Relaxed surfaces of Pd6YZr (Fm-3m)

Miller indices refer to the conventional cell with roughly a = 8.1 Å. A slab's termination, or an adsorbate's site, needn't be the most stable one. Unless it was free, the lattice is the bulk crystal's, which may come from another functional.

A (111) slab (18 Pd, 3 Y and 3 Zr atoms), relaxed in r2SCAN with the first 8 atoms held:
24
Lattice="5.714 0 0 -2.857 4.9485 0 0 0 26.9637" pbc="T T F"
Y 0 0 12.315
Pd 2.857 0 12.315
Pd -1.429 2.474 12.315
Pd 1.429 2.474 12.315
Pd 0 1.649 14.648
Zr 2.857 1.649 14.648
Pd -1.429 4.124 14.648
Pd 1.429 4.124 14.648
Y 2.857 1.649 7.572
Pd 0 1.664 7.732
Pd -1.416 4.116 7.732
Pd 1.416 4.116 7.732
Zr 0 3.299 9.944
Pd 1.444 0.834 9.982
Pd 4.27 0.834 9.982
Pd 2.857 3.281 9.982
Pd 1.427 0.824 16.979
Pd 4.287 0.824 16.979
Y 0 3.299 17.038
Pd 2.857 3.301 16.979
Zr 0 0 19.162
Pd 2.857 0.013 19.32
Pd 1.44 2.468 19.32
Pd 4.274 2.468 19.32

A (110) slab (24 Pd, 4 Y and 4 Zr atoms), relaxed in r2SCAN:
32
Lattice="5.714 0 0 0 8.0808 0 0 0 26.728" pbc="T T F"
Pd 1.433 1.896 7.817
Pd 4.281 1.896 7.817
Y 2.857 4.07 8.989
Pd 0 8.012 9.111
Pd 0 4.041 9.176
Zr 2.857 0.102 9.252
Pd 1.447 6.067 10.444
Pd 4.267 6.067 10.444
Pd 1.437 2.057 10.536
Pd 4.277 2.057 10.536
Zr 0 4.09 11.92
Pd 2.857 4.078 11.903
Y 0 8.072 11.928
Pd 2.857 8.076 11.955
Pd 1.427 2.033 13.354
Pd 4.287 2.033 13.354
Pd 1.43 6.073 13.374
Pd 4.284 6.073 13.374
Pd 0 0.038 14.825
Zr 2.857 0.05 14.808
Pd 0 4.035 14.773
Y 2.857 4.031 14.8
Pd 1.42 6.098 16.192
Pd 4.294 6.098 16.192
Pd 1.41 2.027 16.284
Pd 4.304 2.027 16.284
Zr 0 4.142 17.476
Pd 2.857 0 17.552
Pd 2.857 3.972 17.617
Y 0 0.029 17.739
Pd 1.424 5.936 18.911
Pd 4.29 5.936 18.911

A (331) slab (36 Pd, 6 Y and 6 Zr atoms), relaxed in r2SCAN with the first 24 atoms held:
48
Lattice="5.714 0 0 2.857 12.4534 0 0 0 27.3502" pbc="T T F"
Y 2.857 4.588 11.358
Pd 5.714 4.588 11.358
Pd 4.286 10.815 11.358
Pd 7.143 10.815 11.358
Zr 2.857 0.655 12.285
Pd 5.714 0.655 12.285
Pd 4.286 6.882 12.285
Pd 7.143 6.882 12.285
Pd 1.429 2.949 13.212
Pd 4.286 2.949 13.212
Pd 2.857 9.176 13.212
Y 5.714 9.176 13.212
Pd 2.857 5.244 14.139
Zr 5.714 5.244 14.139
Pd 4.286 11.47 14.139
Pd 7.143 11.47 14.139
Pd 2.857 1.311 15.065
Y 5.714 1.311 15.065
Pd 4.286 7.538 15.065
Pd 7.143 7.538 15.065
Pd 1.429 3.605 15.992
Pd 4.286 3.605 15.992
Zr 2.857 9.832 15.992
Pd 5.714 9.832 15.992
Pd 1.421 1.836 7.802
Pd 4.293 1.836 7.802
Pd 2.857 4.048 8.618
Zr 5.714 3.929 8.768
Pd 4.291 6.28 9.531
Pd 7.137 6.28 9.531
Y 2.857 12.407 9.451
Pd 2.857 0.036 9.617
Pd 5.714 8.553 10.437
Pd 1.413 2.276 10.464
Pd 4.301 2.276 10.464
Zr 2.857 8.47 10.584
Pd 5.714 5.886 16.808
Pd 4.297 12.102 16.899
Pd 7.131 12.102 16.899
Y 2.857 5.871 16.986
Zr 2.857 1.854 17.698
Pd 5.714 2.051 17.789
Pd 4.267 8.241 17.765
Pd 7.161 8.241 17.765
Pd 2.857 10.495 18.679
Y 5.714 10.476 18.839
Pd 1.437 0.426 19.496
Pd 4.277 0.426 19.496

A (100) slab (18 Pd, 3 Y and 3 Zr atoms), relaxed in r2SCAN with the first 8 atoms held:
24
Lattice="5.714 0 0 0 5.714 0 0 0 25.401" pbc="T T F"
Zr 0 0 11.69
Pd 2.857 0 11.69
Pd 0 2.857 11.69
Y 2.857 2.857 11.69
Pd 1.429 1.429 13.711
Pd 4.286 1.429 13.711
Pd 1.429 4.286 13.711
Pd 4.286 4.286 13.711
Y 0 0 7.476
Pd 2.857 0 7.731
Pd 0 2.857 7.731
Zr 2.857 2.857 7.817
Pd 1.412 1.412 9.641
Pd 4.302 1.412 9.641
Pd 1.412 4.302 9.641
Pd 4.302 4.302 9.641
Pd 2.857 0 15.739
Pd 0 2.857 15.739
Y 0 0 15.767
Zr 2.857 2.857 15.814
Pd 1.46 1.46 17.689
Pd 4.254 1.46 17.689
Pd 1.46 4.254 17.689
Pd 4.254 4.254 17.689
